Relaxed point defects in GaAl3Sb4 (Pmn21)

Each is one defect in a periodic cell, named by the atoms that it adds and removes. Nearby atoms may have rearranged, and its site needn't be the most stable one. Unless it was free, the lattice is the bulk crystal's, which may come from another functional.

One interstitial H atom (Al18Ga6HSb24, charge +1), loosely relaxed in r2SCAN+rVV10:
49
Lattice="0 7.4987 -7.1431 8.6616 0 -7.1431 -8.6616 -7.4987 -7.1431" pbc="T T T"
Sb 0.027 1.265 -18.364
Al 0.014 -1.35 -17.801
Al 2.282 2.564 -17.791
Sb -4.325 -1.276 -15.204
Sb -0.002 -1.258 -15.145
Sb 2.16 2.492 -15.139
Ga -0.016 -6.264 -14.773
Al -2.17 -2.492 -14.258
Al 2.156 -2.5 -14.265
Al -4.34 1.209 -14.27
Ga -0.01 1.249 -14.265
Al 4.325 1.23 -14.277
Al 6.465 4.987 -14.302
H 0.066 -6.278 -13
Sb -4.318 -6.269 -11.64
Sb -6.459 -2.472 -11.636
Sb -2.164 -2.465 -11.598
Sb 2.184 -2.466 -11.606
Sb -4.311 1.235 -11.608
Sb 4.328 1.245 -11.619
Sb 0.011 1.271 -11.621
Sb 2.196 5.018 -11.616
Sb 6.484 5.03 -11.64
Al -6.467 -4.987 -10.77
Al 6.483 2.52 -10.76
Al -2.247 -4.944 -10.669
Ga -4.321 -1.243 -10.683
Al 0.014 -1.224 -10.693
Ga 4.348 -1.235 -10.713
Al -2.154 2.508 -10.714
Al 2.178 2.511 -10.716
Ga 4.341 6.254 -10.705
Sb -6.447 -4.986 -8.093
Sb 4.319 -1.276 -8.073
Sb 6.435 2.524 -8.085
Sb -0.004 6.169 -8.095
Sb -2.173 -5.016 -8.009
Sb -4.34 -1.273 -8.043
Sb -0.008 -1.247 -8.03
Sb -2.167 2.478 -8.047
Sb 2.143 2.476 -8.047
Al 4.301 1.213 -7.16
Al 2.176 4.985 -7.155
Al -2.175 -2.498 -7.134
Al 2.152 -2.491 -7.133
Ga -0.02 1.248 -7.14
Sb -2.176 -2.486 -4.474
Sb 0.003 1.277 -4.487
Al 0.01 -1.246 -3.622

One interstitial H atom (Al18Ga6HSb24, charge -1), loosely relaxed in r2SCAN+rVV10:
49
Lattice="0 7.4987 -7.1431 8.6616 0 -7.1431 -8.6616 -7.4987 -7.1431" pbc="T T T"
Sb 0.002 1.329 -18.855
Al 0.024 -1.179 -17.992
Al 2.164 2.532 -17.852
Sb 0.002 -1.049 -15.361
Sb 2.177 2.526 -15.176
Sb -4.106 -1.414 -15.097
Ga -0.022 -6.341 -14.368
Al -4.326 1.134 -14.282
Al 4.277 1.127 -14.311
Ga -0.007 1.348 -14.279
Al 6.478 4.932 -14.302
Al -1.667 -2.68 -14.121
Al 1.604 -2.73 -14.13
H -0.027 -3.318 -13.547
Sb -6.458 -2.466 -11.651
Sb -4.31 -6.253 -11.591
Sb 2.188 -2.443 -11.554
Sb -4.346 1.247 -11.6
Sb 0.007 1.267 -11.623
Sb 4.336 1.274 -11.64
Sb 2.223 5.037 -11.582
Sb 6.491 5.035 -11.64
Sb -2.184 -2.437 -11.518
Al -6.479 -4.97 -10.73
Al -2.152 -4.969 -10.696
Ga 4.363 -1.206 -10.71
Al -2.174 2.502 -10.722
Al 2.175 2.512 -10.709
Al 6.501 2.528 -10.741
Ga -4.35 -1.224 -10.593
Al 0.01 -1.228 -10.639
Ga 4.373 6.265 -10.597
Sb -6.508 -5.108 -8.071
Sb 4.344 -1.26 -8.054
Sb 6.51 2.441 -8.085
Sb -2.197 -4.987 -8.019
Sb -4.579 -1.409 -7.958
Sb -0.031 -1.257 -7.98
Sb -2.201 2.414 -8.05
Sb 2.159 2.459 -8.035
Sb 0.021 6.143 -8.048
Al -2.28 -2.455 -7.152
Al 2.256 4.99 -7.176
Al 2.172 -2.476 -7.111
Ga -0.017 1.245 -7.123
Al 4.337 1.233 -7.126
Sb -2.167 -2.48 -4.475
Sb 0.011 1.273 -4.471
Al 0.016 -1.247 -3.57

One interstitial H atom (Al18Ga6HSb24, atomic moments summing to 0.5 μB), loosely relaxed in r2SCAN+rVV10:
49
Lattice="0 7.4987 -7.1431 8.6616 0 -7.1431 -8.6616 -7.4987 -7.1431" pbc="T T T"
Sb 0.001 1.265 -18.245
Al 0.009 -1.327 -17.798
Al 2.244 2.54 -17.766
Sb -4.314 -1.269 -15.202
Sb 0 -1.282 -15.138
Sb 2.179 2.499 -15.12
Ga 0.003 -6.261 -14.646
Al -2.171 -2.522 -14.262
Al 2.158 -2.533 -14.271
Al -4.364 1.225 -14.271
Ga -0.005 1.242 -14.284
Al 4.333 1.219 -14.274
Al 6.484 4.988 -14.319
H 0.045 -6.226 -13.029
Sb -4.302 -6.257 -11.654
Sb -6.471 -2.456 -11.661
Sb 6.489 5.033 -11.656
Sb -2.167 -2.484 -11.598
Sb 2.18 -2.491 -11.61
Sb -4.336 1.235 -11.606
Sb 4.326 1.232 -11.622
Sb 0.01 1.268 -11.625
Sb 2.2 5.027 -11.612
Al -6.453 -4.972 -10.799
Al 6.476 2.525 -10.774
Ga -4.325 -1.249 -10.694
Al 0.014 -1.231 -10.707
Ga 4.336 -1.247 -10.713
Al -2.163 2.503 -10.729
Al 2.179 2.51 -10.719
Ga 4.351 6.267 -10.71
Al -2.238 -4.953 -10.62
Sb -6.451 -4.992 -8.143
Sb 4.325 -1.275 -8.069
Sb -2.167 2.472 -8.057
Sb 6.459 2.512 -8.121
Sb -0.008 6.182 -8.118
Sb -2.186 -5.005 -7.965
Sb -4.352 -1.277 -8.049
Sb -0.005 -1.248 -8.037
Sb 2.162 2.476 -8.049
Al 4.337 1.225 -7.177
Al 2.165 4.998 -7.182
Al -2.182 -2.485 -7.129
Al 2.159 -2.487 -7.123
Ga -0.009 1.253 -7.144
Sb -2.18 -2.481 -4.478
Sb 0.005 1.279 -4.494
Al 0.007 -1.248 -3.619
